Relaxed structures from a DFT study of these cases, among others:
- tricarbonyl(1,3-cyclohexadiene)ruthenium adsorbed on a full inhibitor layer of butanal (bound by butanal → C4H7O* + ½ H2; 3.8 per nm²) on bare Ru(0001)
- the reaction Ru(chd)(CO)3 → Ru(chd)(CO)2* + CO* (Ru(chd)(CO)3 = tricarbonyl(1,3-cyclohexadiene)ruthenium) at a full inhibitor layer of butanal (bound by butanal → C4H7O* + ½ H2; 3.8 per nm²) on bare Ru(0001)
- the reaction Ru(chd)(CO)3 → C9H7O3Ru* + H* (by C-H scission; Ru(chd)(CO)3 = tricarbonyl(1,3-cyclohexadiene)ruthenium) at a full inhibitor layer of butanal (bound by butanal → C4H7O* + ½ H2; 3.8 per nm²) on bare Ru(0001)
- the reaction [C4H7O]* + Ru(chd)(CO)3 → [C4H7O]Ru(chd)(CO)2* + CO (Ru(chd)(CO)3 = tricarbonyl(1,3-cyclohexadiene)ruthenium) at a full inhibitor layer of butanal (bound by butanal → C4H7O* + ½ H2; 3.8 per nm²) on bare Ru(0001)
- tricarbonyl(1,3-cyclohexadiene)ruthenium adsorbed on a full inhibitor layer of butanal (bound by butanal → C4H7O* + ½ H2; 3.8 per nm²), less one molecule per cell, on bare Ru(0001)
- the reaction Ru(chd)(CO)3 → C9H7O3Ru* + H* (by C-H scission; Ru(chd)(CO)3 = tricarbonyl(1,3-cyclohexadiene)ruthenium) at a full inhibitor layer of butanal (bound by butanal → C4H7O* + ½ H2; 3.8 per nm²), less one molecule per cell, on bare Ru(0001)
- the reaction Ru(chd)(CO)3 → Ru(chd)(CO)2* + CO* (Ru(chd)(CO)3 = tricarbonyl(1,3-cyclohexadiene)ruthenium) at a full inhibitor layer of butanal (bound by butanal → C4H7O* + ½ H2; 3.8 per nm²), less one molecule per cell, on bare Ru(0001)
- the reaction Ru(chd)(CO)3 → Ru(chd)(CO)3* (between the inhibitors; Ru(chd)(CO)3 = tricarbonyl(1,3-cyclohexadiene)ruthenium) at a full inhibitor layer of butanal (bound by butanal → C4H7O* + ½ H2; 3.8 per nm²), less one molecule per cell, on bare Ru(0001)

They can include metastable forms and reference structures, such as a clean host or a free molecule. Learned potentials proposed many of the starting structures, and made any amorphous part.

A slab (C29H43O8Ru101), relaxed in r2SCAN+rVV10 with the first 50 atoms held:
181
Lattice="13.485 0 0 -6.7425 11.6784 0 0 0 27.5" pbc="T T F"
Ru 0 1.557 6
Ru 2.697 1.557 6
Ru 5.394 1.557 6
Ru 8.091 1.557 6
Ru 10.788 1.557 6
Ru -1.349 3.893 6
Ru 1.348 3.893 6
Ru 4.045 3.893 6
Ru 6.742 3.893 6
Ru 9.439 3.893 6
Ru -2.697 6.229 6
Ru 0 6.229 6
Ru 2.697 6.229 6
Ru 5.394 6.229 6
Ru 8.091 6.229 6
Ru -4.046 8.564 6
Ru -1.349 8.564 6
Ru 1.348 8.564 6
Ru 4.045 8.564 6
Ru 6.742 8.564 6
Ru -5.394 10.9 6
Ru -2.697 10.9 6
Ru 0 10.9 6
Ru 2.697 10.9 6
Ru 5.394 10.9 6
Ru 1.348 0.779 8.126
Ru 4.045 0.779 8.126
Ru 6.742 0.779 8.126
Ru 9.439 0.779 8.126
Ru 12.136 0.779 8.126
Ru 0 3.114 8.126
Ru 2.697 3.114 8.126
Ru 5.394 3.114 8.126
Ru 8.091 3.114 8.126
Ru 10.788 3.114 8.126
Ru -1.349 5.45 8.126
Ru 1.348 5.45 8.126
Ru 4.045 5.45 8.126
Ru 6.742 5.45 8.126
Ru 9.439 5.45 8.126
Ru -2.697 7.786 8.126
Ru 0 7.786 8.126
Ru 2.697 7.786 8.126
Ru 5.394 7.786 8.126
Ru 8.091 7.786 8.126
Ru -4.046 10.121 8.126
Ru -1.349 10.121 8.126
Ru 1.348 10.121 8.126
Ru 4.045 10.121 8.126
Ru 6.742 10.121 8.126
Ru 8.09 1.537 10.218
Ru 2.69 1.561 10.241
Ru 10.787 1.561 10.236
Ru 6.743 3.906 10.239
Ru 9.437 3.889 10.218
Ru -2.692 6.247 10.234
Ru 8.074 6.228 10.236
Ru -1.346 8.569 10.235
Ru 4.039 8.564 10.243
Ru 6.748 8.557 10.242
Ru -2.694 10.9 10.246
Ru -0.011 10.9 10.246
Ru 5.384 10.901 10.245
Ru 5.383 1.543 10.251
Ru -0.017 1.568 10.253
Ru -1.36 3.889 10.282
Ru 1.34 3.89 10.275
Ru 4.028 3.886 10.265
Ru 0.008 6.227 10.262
Ru 2.692 6.232 10.259
Ru 5.411 6.205 10.251
Ru -4.046 8.557 10.271
Ru 1.354 8.562 10.264
Ru -5.41 10.887 10.257
Ru 2.697 10.904 10.256
Ru 8.051 3.098 12.246
Ru 1.319 0.752 12.275
Ru 6.757 0.773 12.263
Ru 12.129 0.797 12.275
Ru 2.703 3.092 12.326
Ru 5.37 3.083 12.29
Ru 4.047 5.44 12.284
Ru -1.38 5.45 12.28
Ru 1.335 5.451 12.333
Ru 9.451 5.487 12.303
Ru 0.036 7.785 12.306
Ru 2.716 7.802 12.314
Ru 5.348 7.751 12.334
Ru 8.088 7.793 12.323
Ru -4.057 10.109 12.286
Ru -1.314 10.142 12.316
Ru 1.369 10.135 12.28
Ru 4.092 10.137 12.296
Ru 6.661 10.137 12.315
Ru 3.974 0.771 12.369
Ru 9.391 0.78 12.375
Ru -0.021 3.107 12.365
Ru 10.72 3.115 12.355
Ru -2.655 7.769 12.351
Ru 6.767 5.395 12.498
C 6.696 3.736 13.992
C 8.321 6.215 13.99
C 2.626 0.392 14.141
H 1.523 0.731 14.127
O 5.223 9.896 14.133
H -0.13 8.048 14.167
C -1.192 8.564 14.16
H -4.044 9.831 14.221
O 2.955 2.753 14.346
C 4.27 7.637 14.262
H 3.249 8.117 14.3
O 5.671 3.203 14.442
O 1.333 5.3 14.433
H -1.055 5.907 14.378
O 8.211 7.375 14.446
C 5.352 8.566 14.367
O -1.174 9.852 14.361
C 8.779 0.796 14.506
C 3.42 1.531 14.496
C 10.008 1.504 14.457
O 10.157 2.846 14.451
H -0.988 3.833 14.48
Ru 8.418 4.349 14.507
H 3.924 5.473 14.454
C -2.249 7.677 14.528
H 1.327 10.424 14.538
C -0.022 3.319 14.596
H 7.884 1.402 14.667
H 10.904 0.954 14.766
H 6.232 8.276 14.944
C -4.011 10.756 14.876
H -0.611 1.28 15.02
C 0.968 4.256 15.028
C 4.363 6.331 15.019
H -2.677 5.648 15.05
C -1.829 6.333 15.057
H -3.081 8.134 15.058
H 2.982 10.653 15.119
C 1.984 11.1 15.131
H 4.284 1.402 15.154
H 5.42 6.083 15.158
H -3.023 10.677 15.333
H -6.114 10.628 15.374
C -0.145 2.126 15.537
H 0.864 1.787 15.794
C -5.145 10.549 15.875
H 1.469 4.074 15.993
H 2.587 6.644 16.219
H -5.083 9.56 16.334
C -1.202 6.411 16.448
C 3.637 6.381 16.361
H -0.292 7.016 16.433
H 5.954 4.426 16.456
C 1.415 11.137 16.547
H 0.4 11.543 16.544
H 8.342 2.693 16.625
H 11.554 2.761 16.587
C 7.992 3.723 16.596
H 10.014 4.481 16.621
C 8.959 4.749 16.622
H -5.103 11.306 16.663
C -0.913 2.439 16.818
H -0.947 5.417 16.82
H 3.681 5.408 16.856
H 9.219 6.91 16.94
H 4.104 7.123 17.012
H 1.375 10.135 16.98
C 4.949 10.605 17.02
H 8.778 0.087 17.191
C 6.626 4 17.202
C 8.604 6.05 17.183
H -1.9 6.865 17.155
H -0.425 3.239 17.381
O 5.297 9.596 17.386
H 12.511 1.564 17.468
H 6.164 3.06 17.517
C 7.558 6.173 18.012
C 6.722 4.979 18.375
H 7.327 7.133 18.462
H 5.719 5.291 18.678
H 7.165 4.485 19.252

A slab (C28H43O7Ru101), relaxed in r2SCAN+rVV10 with the first 50 atoms held:
179
Lattice="13.485 0 0 -6.7425 11.6784 0 0 0 27.5" pbc="T T F"
Ru 0 1.557 6
Ru 2.697 1.557 6
Ru 5.394 1.557 6
Ru 8.091 1.557 6
Ru 10.788 1.557 6
Ru -1.349 3.893 6
Ru 1.348 3.893 6
Ru 4.045 3.893 6
Ru 6.742 3.893 6
Ru 9.439 3.893 6
Ru -2.697 6.229 6
Ru 0 6.229 6
Ru 2.697 6.229 6
Ru 5.394 6.229 6
Ru 8.091 6.229 6
Ru -4.046 8.564 6
Ru -1.349 8.564 6
Ru 1.348 8.564 6
Ru 4.045 8.564 6
Ru 6.742 8.564 6
Ru -5.394 10.9 6
Ru -2.697 10.9 6
Ru 0 10.9 6
Ru 2.697 10.9 6
Ru 5.394 10.9 6
Ru 1.348 0.779 8.126
Ru 4.045 0.779 8.126
Ru 6.742 0.779 8.126
Ru 9.439 0.779 8.126
Ru 12.136 0.779 8.126
Ru 0 3.114 8.126
Ru 2.697 3.114 8.126
Ru 5.394 3.114 8.126
Ru 8.091 3.114 8.126
Ru 10.788 3.114 8.126
Ru -1.349 5.45 8.126
Ru 1.348 5.45 8.126
Ru 4.045 5.45 8.126
Ru 6.742 5.45 8.126
Ru 9.439 5.45 8.126
Ru -2.697 7.786 8.126
Ru 0 7.786 8.126
Ru 2.697 7.786 8.126
Ru 5.394 7.786 8.126
Ru 8.091 7.786 8.126
Ru -4.046 10.121 8.126
Ru -1.349 10.121 8.126
Ru 1.348 10.121 8.126
Ru 4.045 10.121 8.126
Ru 6.742 10.121 8.126
Ru 8.09 1.537 10.218
Ru 2.69 1.561 10.241
Ru 10.787 1.56 10.235
Ru 6.743 3.906 10.239
Ru 9.437 3.889 10.218
Ru -2.692 6.247 10.234
Ru 8.074 6.228 10.236
Ru -1.346 8.569 10.235
Ru 4.039 8.564 10.244
Ru 6.748 8.557 10.243
Ru -2.694 10.899 10.246
Ru -0.012 10.9 10.246
Ru 5.384 10.901 10.244
Ru 5.383 1.543 10.251
Ru -0.016 1.568 10.252
Ru -1.36 3.889 10.281
Ru 1.34 3.891 10.275
Ru 4.028 3.886 10.265
Ru 0.009 6.227 10.263
Ru 2.692 6.232 10.26
Ru 5.41 6.206 10.252
Ru -4.045 8.557 10.271
Ru 1.354 8.562 10.265
Ru -5.41 10.887 10.256
Ru 2.697 10.904 10.255
Ru 8.05 3.099 12.246
Ru 1.32 0.752 12.273
Ru 6.757 0.773 12.263
Ru 12.129 0.797 12.272
Ru 2.702 3.092 12.326
Ru 5.369 3.083 12.29
Ru -1.38 5.45 12.279
Ru 1.335 5.45 12.337
Ru 4.047 5.44 12.284
Ru 9.45 5.487 12.303
Ru 0.036 7.784 12.306
Ru 2.716 7.802 12.315
Ru 5.348 7.752 12.337
Ru 8.088 7.793 12.324
Ru -4.058 10.108 12.286
Ru -1.314 10.141 12.317
Ru 1.368 10.135 12.28
Ru 4.092 10.138 12.294
Ru 6.66 10.137 12.315
Ru 3.974 0.77 12.37
Ru 9.39 0.78 12.376
Ru -0.022 3.107 12.362
Ru 10.719 3.116 12.353
Ru -2.655 7.769 12.352
Ru 6.765 5.397 12.501
C 6.691 3.742 13.991
C 8.316 6.218 13.992
C 2.628 0.387 14.139
H 1.524 0.722 14.125
O 5.22 9.916 14.128
H -0.128 8.041 14.167
C -1.19 8.558 14.16
H -4.066 9.827 14.223
O 2.951 2.75 14.346
C 4.272 7.655 14.265
H 3.249 8.132 14.294
O 10.152 2.848 14.446
O 5.668 3.202 14.44
O 1.331 5.287 14.441
H -1.053 5.902 14.376
O 8.207 7.378 14.447
C 5.348 8.591 14.376
O -1.17 9.846 14.361
C 8.777 0.793 14.507
C 3.419 1.528 14.494
C 10.004 1.505 14.452
H -0.995 3.827 14.483
Ru 8.414 4.352 14.507
H 3.925 5.497 14.484
C -2.247 7.672 14.53
H 1.36 10.408 14.536
C -0.03 3.31 14.592
H 7.881 1.398 14.663
H 10.902 0.957 14.759
C -4.008 10.752 14.876
H -0.594 1.258 14.959
C 0.964 4.242 15.032
H -2.68 5.642 15.04
C 4.364 6.359 15.04
H 6.227 8.306 14.954
C -1.831 6.325 15.054
H -3.079 8.131 15.06
C 1.984 11.102 15.143
H 4.285 1.401 15.151
H 5.42 6.113 15.183
H 2.988 10.668 15.171
H -3.011 10.666 15.313
H -6.103 10.636 15.428
C -0.154 2.099 15.508
H 0.854 1.768 15.778
C -5.12 10.558 15.902
H 1.461 4.055 15.998
H 2.582 6.675 16.229
C -1.211 6.392 16.449
C 3.636 6.434 16.379
H -0.299 6.995 16.443
H -5.047 9.573 16.367
H 11.523 2.704 16.539
H 5.949 4.418 16.458
C 1.361 11.145 16.537
H 0.343 11.539 16.489
H 8.343 2.69 16.617
C 7.99 3.72 16.592
H 10.009 4.485 16.619
C 8.953 4.749 16.622
H -5.053 11.321 16.682
C -0.955 2.359 16.781
H -0.959 5.394 16.815
H 3.696 5.478 16.904
H 9.204 6.909 16.952
H 4.088 7.204 17.01
H 1.315 10.147 16.976
H 8.691 0.108 17.2
C 6.623 3.988 17.2
C 8.593 6.045 17.191
H -1.911 6.842 17.156
H 12.448 1.453 17.387
H -0.476 3.126 17.396
H 6.164 3.045 17.509
C 7.549 6.158 18.023
C 6.718 4.959 18.38
H 7.316 7.114 18.481
H 5.715 5.265 18.688
H 7.165 4.46 19.252
